Relaxed structures from a DFT study of these cases:
- a 2-atom Ti cluster on bare TiN(100)
- a single Ti adatom on bare TiN(100)
- a 3-atom Ti cluster on bare TiN(100)
- a 4-atom Ti cluster on bare TiN(100)
- a 5-atom Ti cluster on bare TiN(100)
- a 6-atom Ti cluster on bare TiN(100)

They can include metastable forms and reference structures, such as a clean host or a free molecule. Learned potentials proposed many of the starting structures, and made any amorphous part.

A slab (N52Ti58, net moment 2.6 μB), relaxed in r2SCAN+rVV10 with the first 52 atoms held:
110
Lattice="10.77 0 0 0 10.77 0 0 0 24.9" pbc="T T F"
N 0 0 2
Ti 2.071 0.414 2
N 4.142 0.828 2
Ti 6.214 1.243 2
N 8.285 1.657 2
Ti 10.356 2.071 2
N 1.657 2.485 2
Ti 3.728 2.9 2
N 5.799 3.314 2
Ti 7.87 3.728 2
N 9.942 4.142 2
Ti 1.243 4.556 2
N 3.314 4.971 2
Ti 5.385 5.385 2
N 7.456 5.799 2
Ti 9.527 6.214 2
N 0.828 6.628 2
Ti 2.9 7.042 2
N 4.971 7.456 2
Ti 7.042 7.87 2
N 9.113 8.285 2
Ti 0.414 8.699 2
N 2.485 9.113 2
Ti 4.556 9.527 2
N 6.628 9.942 2
Ti 8.699 10.356 2
Ti 0 0 4.112
N 2.071 0.414 4.112
Ti 4.142 0.828 4.112
N 6.214 1.243 4.112
Ti 8.285 1.657 4.112
N 10.356 2.071 4.112
Ti 1.657 2.485 4.112
N 3.728 2.9 4.112
Ti 5.799 3.314 4.112
N 7.87 3.728 4.112
Ti 9.942 4.142 4.112
N 1.243 4.556 4.112
Ti 3.314 4.971 4.112
N 5.385 5.385 4.112
Ti 7.456 5.799 4.112
N 9.527 6.214 4.112
Ti 0.828 6.628 4.112
N 2.9 7.042 4.112
Ti 4.971 7.456 4.112
N 7.042 7.87 4.112
Ti 9.113 8.285 4.112
N 0.414 8.699 4.112
Ti 2.485 9.113 4.112
N 4.556 9.527 4.112
Ti 6.628 9.942 4.112
N 8.699 10.356 4.112
N 0.001 0.001 6.246
Ti 2.06 0.402 6.203
N 4.143 0.831 6.229
Ti 6.229 1.232 6.204
N 8.286 1.651 6.248
Ti 10.345 2.062 6.206
N 1.657 2.486 6.228
Ti 3.73 2.91 6.197
N 5.799 3.314 6.231
Ti 7.873 3.735 6.21
N 9.939 4.145 6.245
Ti 1.241 4.567 6.201
N 3.314 4.973 6.25
Ti 5.386 5.403 6.212
N 7.453 5.798 6.248
N 0.827 6.626 6.23
N 2.486 9.115 6.244
Ti 4.564 9.511 6.213
N 6.628 9.941 6.248
Ti 9.518 6.227 6.307
Ti 2.891 7.048 6.32
N 4.972 7.457 6.254
Ti 7.048 7.871 6.32
N 9.112 8.283 6.256
Ti 0.407 8.696 6.305
Ti 8.706 10.336 6.318
Ti 4.134 0.869 8.219
Ti 1.674 2.499 8.219
Ti 5.785 3.293 8.224
Ti 0.056 0.106 8.311
Ti 8.26 1.716 8.279
Ti 9.963 4.074 8.281
N 1.251 4.514 8.332
Ti 3.341 4.899 8.282
Ti 7.404 5.695 8.322
Ti 0.863 6.538 8.304
Ti 4.946 7.438 8.313
N 0.423 8.713 8.336
Ti 2.551 9.2 8.313
Ti 6.536 10.017 8.315
N 2.09 0.442 8.375
N 6.19 1.26 8.368
N 10.372 2.085 8.385
N 3.729 2.898 8.382
N 7.852 3.708 8.386
N 5.382 5.35 8.354
N 9.532 6.191 8.375
N 2.9 7.042 8.423
N 7.026 7.863 8.383
Ti 9.117 8.28 8.415
N 4.554 9.568 8.358
N 8.699 10.369 8.38
Ti 9.566 6.166 10.341
Ti 6.984 7.835 10.326
Ti 0.544 8.714 10.285
Ti 8.691 10.39 10.324
Ti 2.547 7.06 10.361
Ti 9.131 8.196 11.426

A slab (N52Ti58), relaxed in RPBE with the first 52 atoms held:
110
Lattice="10.77 0 0 0 10.77 0 0 0 24.9" pbc="T T F"
N 0 0 2
Ti 2.071 0.414 2
N 4.142 0.828 2
Ti 6.214 1.243 2
N 8.285 1.657 2
Ti 10.356 2.071 2
N 1.657 2.485 2
Ti 3.728 2.9 2
N 5.799 3.314 2
Ti 7.87 3.728 2
N 9.942 4.142 2
Ti 1.243 4.556 2
N 3.314 4.971 2
Ti 5.385 5.385 2
N 7.456 5.799 2
Ti 9.527 6.214 2
N 0.828 6.628 2
Ti 2.9 7.042 2
N 4.971 7.456 2
Ti 7.042 7.87 2
N 9.113 8.285 2
Ti 0.414 8.699 2
N 2.485 9.113 2
Ti 4.556 9.527 2
N 6.628 9.942 2
Ti 8.699 10.356 2
Ti 0 0 4.112
N 2.071 0.414 4.112
Ti 4.142 0.828 4.112
N 6.214 1.243 4.112
Ti 8.285 1.657 4.112
N 10.356 2.071 4.112
Ti 1.657 2.485 4.112
N 3.728 2.9 4.112
Ti 5.799 3.314 4.112
N 7.87 3.728 4.112
Ti 9.942 4.142 4.112
N 1.243 4.556 4.112
Ti 3.314 4.971 4.112
N 5.385 5.385 4.112
Ti 7.456 5.799 4.112
N 9.527 6.214 4.112
Ti 0.828 6.628 4.112
N 2.9 7.042 4.112
Ti 4.971 7.456 4.112
N 7.042 7.87 4.112
Ti 9.113 8.285 4.112
N 0.414 8.699 4.112
Ti 2.485 9.113 4.112
N 4.556 9.527 4.112
Ti 6.628 9.942 4.112
N 8.699 10.356 4.112
Ti 6.224 1.229 6.249
Ti 3.718 2.914 6.249
Ti 5.375 5.393 6.25
N 0.827 6.627 6.241
N 9.114 8.285 6.241
Ti 4.566 9.519 6.249
N 0.001 0.004 6.311
Ti 2.065 0.416 6.255
N 4.144 0.835 6.265
N 8.287 1.65 6.294
Ti 10.356 2.071 6.271
N 1.654 2.492 6.294
N 5.798 3.307 6.265
Ti 7.877 3.726 6.254
N 9.94 4.138 6.311
N 3.308 4.967 6.293
N 7.451 5.79 6.288
Ti 9.52 6.215 6.341
Ti 2.903 7.042 6.336
N 4.971 7.456 6.281
Ti 7.038 7.871 6.336
Ti 0.422 8.698 6.341
N 2.491 9.122 6.287
N 6.634 9.945 6.293
Ti 1.234 4.575 6.372
Ti 8.708 10.337 6.372
Ti 4.148 0.862 8.286
Ti 8.27 1.684 8.323
Ti 1.671 2.458 8.323
Ti 5.794 3.28 8.286
Ti 0.83 6.633 8.333
Ti 9.111 8.279 8.333
Ti 0.041 0.064 8.405
Ti 9.9 4.078 8.405
Ti 3.374 4.905 8.394
N 5.387 5.341 8.431
Ti 7.403 5.704 8.382
N 9.492 6.206 8.431
N 2.924 7.057 8.413
Ti 4.971 7.456 8.355
N 7.018 7.856 8.413
N 0.449 8.706 8.431
Ti 2.539 9.209 8.381
N 4.555 9.572 8.431
Ti 6.567 10.008 8.394
N 2.089 0.447 8.473
N 6.205 1.251 8.476
N 10.356 2.071 8.497
N 3.737 2.891 8.476
N 7.853 3.695 8.473
N 1.235 4.56 8.569
N 8.706 10.352 8.568
Ti 9.479 6.499 10.429
Ti 2.915 7.028 10.375
Ti 7.028 7.887 10.376
Ti 0.464 8.412 10.429
Ti 1.165 5.193 10.514
Ti 8.775 9.718 10.514

A slab (N52Ti58), relaxed in PBEsol with the first 52 atoms held:
110
Lattice="10.77 0 0 0 10.77 0 0 0 24.9" pbc="T T F"
N 0 0 2
Ti 2.071 0.414 2
N 4.142 0.828 2
Ti 6.214 1.243 2
N 8.285 1.657 2
Ti 10.356 2.071 2
N 1.657 2.485 2
Ti 3.728 2.9 2
N 5.799 3.314 2
Ti 7.87 3.728 2
N 9.942 4.142 2
Ti 1.243 4.556 2
N 3.314 4.971 2
Ti 5.385 5.385 2
N 7.456 5.799 2
Ti 9.527 6.214 2
N 0.828 6.628 2
Ti 2.9 7.042 2
N 4.971 7.456 2
Ti 7.042 7.87 2
N 9.113 8.285 2
Ti 0.414 8.699 2
N 2.485 9.113 2
Ti 4.556 9.527 2
N 6.628 9.942 2
Ti 8.699 10.356 2
Ti 0 0 4.112
N 2.071 0.414 4.112
Ti 4.142 0.828 4.112
N 6.214 1.243 4.112
Ti 8.285 1.657 4.112
N 10.356 2.071 4.112
Ti 1.657 2.485 4.112
N 3.728 2.9 4.112
Ti 5.799 3.314 4.112
N 7.87 3.728 4.112
Ti 9.942 4.142 4.112
N 1.243 4.556 4.112
Ti 3.314 4.971 4.112
N 5.385 5.385 4.112
Ti 7.456 5.799 4.112
N 9.527 6.214 4.112
Ti 0.828 6.628 4.112
N 2.9 7.042 4.112
Ti 4.971 7.456 4.112
N 7.042 7.87 4.112
Ti 9.113 8.285 4.112
N 0.414 8.699 4.112
Ti 2.485 9.113 4.112
N 4.556 9.527 4.112
Ti 6.628 9.942 4.112
N 8.699 10.356 4.112
N 0.003 0.006 6.245
Ti 2.066 0.417 6.191
N 4.145 0.835 6.211
Ti 6.224 1.228 6.189
N 8.287 1.65 6.235
Ti 10.356 2.071 6.206
N 1.655 2.492 6.236
Ti 3.718 2.914 6.189
N 5.796 3.308 6.211
Ti 7.875 3.725 6.191
N 9.938 4.136 6.245
N 3.31 4.965 6.231
Ti 5.373 5.394 6.19
N 7.448 5.788 6.225
N 0.828 6.628 6.173
N 4.971 7.456 6.225
N 9.113 8.284 6.174
N 2.494 9.124 6.225
Ti 4.568 9.518 6.19
N 6.632 9.947 6.231
Ti 1.233 4.578 6.291
Ti 9.52 6.214 6.263
Ti 2.904 7.041 6.257
Ti 7.038 7.871 6.257
Ti 0.421 8.698 6.262
Ti 8.708 10.334 6.291
Ti 4.148 0.86 8.188
Ti 8.27 1.686 8.22
Ti 1.672 2.456 8.221
Ti 5.794 3.282 8.188
Ti 0.825 6.637 8.211
Ti 4.97 7.456 8.246
Ti 9.116 8.277 8.212
Ti 0.041 0.064 8.284
Ti 9.901 4.078 8.285
Ti 3.375 4.907 8.276
N 5.386 5.341 8.327
Ti 7.403 5.704 8.263
N 9.493 6.205 8.314
N 2.919 7.058 8.301
N 7.022 7.854 8.301
N 0.448 8.707 8.313
Ti 2.538 9.209 8.263
N 4.556 9.571 8.327
Ti 6.566 10.006 8.275
N 2.088 0.448 8.353
N 6.207 1.249 8.359
N 10.356 2.071 8.376
N 3.736 2.893 8.358
N 7.854 3.694 8.353
N 1.232 4.568 8.438
N 8.71 10.345 8.438
Ti 2.857 7.026 10.217
Ti 7.084 7.888 10.216
Ti 1.154 5.209 10.336
Ti 9.493 6.51 10.26
Ti 0.447 8.402 10.26
Ti 8.785 9.707 10.336

A slab (N52Ti58, net moment 1.8 μB), relaxed in RPBE with the first 52 atoms held:
110
Lattice="10.77 0 0 0 10.77 0 0 0 24.9" pbc="T T F"
N 0 0 2
Ti 2.071 0.414 2
N 4.142 0.828 2
Ti 6.214 1.243 2
N 8.285 1.657 2
Ti 10.356 2.071 2
N 1.657 2.485 2
Ti 3.728 2.9 2
N 5.799 3.314 2
Ti 7.87 3.728 2
N 9.942 4.142 2
Ti 1.243 4.556 2
N 3.314 4.971 2
Ti 5.385 5.385 2
N 7.456 5.799 2
Ti 9.527 6.214 2
N 0.828 6.628 2
Ti 2.9 7.042 2
N 4.971 7.456 2
Ti 7.042 7.87 2
N 9.113 8.285 2
Ti 0.414 8.699 2
N 2.485 9.113 2
Ti 4.556 9.527 2
N 6.628 9.942 2
Ti 8.699 10.356 2
Ti 0 0 4.112
N 2.071 0.414 4.112
Ti 4.142 0.828 4.112
N 6.214 1.243 4.112
Ti 8.285 1.657 4.112
N 10.356 2.071 4.112
Ti 1.657 2.485 4.112
N 3.728 2.9 4.112
Ti 5.799 3.314 4.112
N 7.87 3.728 4.112
Ti 9.942 4.142 4.112
N 1.243 4.556 4.112
Ti 3.314 4.971 4.112
N 5.385 5.385 4.112
Ti 7.456 5.799 4.112
N 9.527 6.214 4.112
Ti 0.828 6.628 4.112
N 2.9 7.042 4.112
Ti 4.971 7.456 4.112
N 7.042 7.87 4.112
Ti 9.113 8.285 4.112
N 0.414 8.699 4.112
Ti 2.485 9.113 4.112
N 4.556 9.527 4.112
Ti 6.628 9.942 4.112
N 8.699 10.356 4.112
Ti 2.062 0.403 6.246
Ti 6.224 1.232 6.246
Ti 10.35 2.062 6.247
Ti 3.73 2.908 6.237
Ti 1.241 4.568 6.246
N 0 0 6.289
N 4.143 0.831 6.263
N 8.286 1.651 6.287
N 1.658 2.487 6.261
N 5.798 3.313 6.265
Ti 7.87 3.735 6.254
N 9.938 4.145 6.285
N 3.315 4.974 6.287
Ti 5.388 5.402 6.26
N 7.453 5.799 6.293
N 0.825 6.627 6.277
N 4.973 7.457 6.3
N 9.113 8.283 6.306
N 2.485 9.115 6.287
Ti 4.564 9.513 6.261
N 6.63 9.941 6.29
Ti 9.516 6.228 6.367
Ti 2.892 7.049 6.379
Ti 7.05 7.871 6.38
Ti 0.406 8.696 6.368
Ti 8.705 10.336 6.381
Ti 4.136 0.866 8.282
Ti 8.263 1.719 8.333
Ti 1.671 2.499 8.282
Ti 5.785 3.294 8.287
Ti 9.962 4.078 8.337
Ti 3.335 4.899 8.336
Ti 0.055 0.106 8.38
N 1.251 4.515 8.428
N 5.38 5.349 8.449
Ti 7.404 5.692 8.399
Ti 0.862 6.543 8.379
Ti 4.95 7.442 8.388
N 0.424 8.713 8.43
Ti 2.554 9.195 8.381
N 4.559 9.571 8.449
Ti 6.541 10.023 8.387
N 2.09 0.443 8.466
N 6.193 1.264 8.461
N 10.369 2.086 8.479
N 3.728 2.897 8.466
N 7.854 3.708 8.479
N 9.532 6.191 8.473
N 2.901 7.04 8.508
N 7.026 7.864 8.476
Ti 9.114 8.27 8.507
N 8.699 10.368 8.479
Ti 6.939 7.848 10.444
Ti 0.556 8.747 10.402
Ti 8.695 10.374 10.449
Ti 9.574 6.148 10.476
Ti 2.615 7.067 10.464
Ti 9.117 8.184 11.53

A slab (N52Ti58, net moment 1.4 μB), relaxed in PBEsol with the first 52 atoms held:
110
Lattice="10.77 0 0 0 10.77 0 0 0 24.9" pbc="T T F"
N 0 0 2
Ti 2.071 0.414 2
N 4.142 0.828 2
Ti 6.214 1.243 2
N 8.285 1.657 2
Ti 10.356 2.071 2
N 1.657 2.485 2
Ti 3.728 2.9 2
N 5.799 3.314 2
Ti 7.87 3.728 2
N 9.942 4.142 2
Ti 1.243 4.556 2
N 3.314 4.971 2
Ti 5.385 5.385 2
N 7.456 5.799 2
Ti 9.527 6.214 2
N 0.828 6.628 2
Ti 2.9 7.042 2
N 4.971 7.456 2
Ti 7.042 7.87 2
N 9.113 8.285 2
Ti 0.414 8.699 2
N 2.485 9.113 2
Ti 4.556 9.527 2
N 6.628 9.942 2
Ti 8.699 10.356 2
Ti 0 0 4.112
N 2.071 0.414 4.112
Ti 4.142 0.828 4.112
N 6.214 1.243 4.112
Ti 8.285 1.657 4.112
N 10.356 2.071 4.112
Ti 1.657 2.485 4.112
N 3.728 2.9 4.112
Ti 5.799 3.314 4.112
N 7.87 3.728 4.112
Ti 9.942 4.142 4.112
N 1.243 4.556 4.112
Ti 3.314 4.971 4.112
N 5.385 5.385 4.112
Ti 7.456 5.799 4.112
N 9.527 6.214 4.112
Ti 0.828 6.628 4.112
N 2.9 7.042 4.112
Ti 4.971 7.456 4.112
N 7.042 7.87 4.112
Ti 9.113 8.285 4.112
N 0.414 8.699 4.112
Ti 2.485 9.113 4.112
N 4.556 9.527 4.112
Ti 6.628 9.942 4.112
N 8.699 10.356 4.112
N 0.003 0.004 6.225
Ti 2.063 0.405 6.186
N 4.143 0.831 6.209
Ti 6.223 1.234 6.187
N 8.285 1.653 6.226
Ti 10.35 2.063 6.186
N 1.659 2.487 6.208
Ti 3.729 2.909 6.179
N 5.798 3.313 6.21
Ti 7.87 3.732 6.192
N 9.939 4.143 6.223
Ti 1.244 4.567 6.191
N 3.315 4.971 6.227
Ti 5.385 5.399 6.198
N 7.45 5.795 6.229
N 0.825 6.626 6.203
N 4.972 7.457 6.239
N 9.113 8.283 6.231
N 2.487 9.117 6.225
Ti 4.564 9.513 6.197
N 6.627 9.944 6.225
Ti 9.514 6.228 6.274
Ti 2.889 7.048 6.292
Ti 7.051 7.871 6.286
Ti 0.407 8.696 6.272
Ti 8.704 10.336 6.29
Ti 4.135 0.861 8.185
Ti 8.264 1.72 8.223
Ti 1.668 2.503 8.186
Ti 5.787 3.295 8.189
Ti 9.962 4.079 8.226
Ti 3.337 4.904 8.232
Ti 0.858 6.548 8.245
Ti 0.056 0.108 8.257
N 2.088 0.44 8.349
N 6.194 1.262 8.348
N 3.728 2.898 8.348
N 1.249 4.515 8.325
N 5.382 5.349 8.339
Ti 7.402 5.69 8.275
N 9.531 6.194 8.344
Ti 4.95 7.442 8.264
N 7.029 7.863 8.347
N 0.422 8.714 8.301
Ti 2.556 9.189 8.264
N 4.559 9.57 8.338
Ti 6.537 10.021 8.267
N 10.368 2.085 8.362
N 7.854 3.708 8.36
N 2.896 7.041 8.386
Ti 9.117 8.266 8.358
N 8.701 10.363 8.353
Ti 0.54 8.733 10.231
Ti 9.595 6.181 10.3
Ti 2.529 7.033 10.286
Ti 6.982 7.867 10.273
Ti 8.7 10.329 10.279
Ti 9.137 8.162 11.272
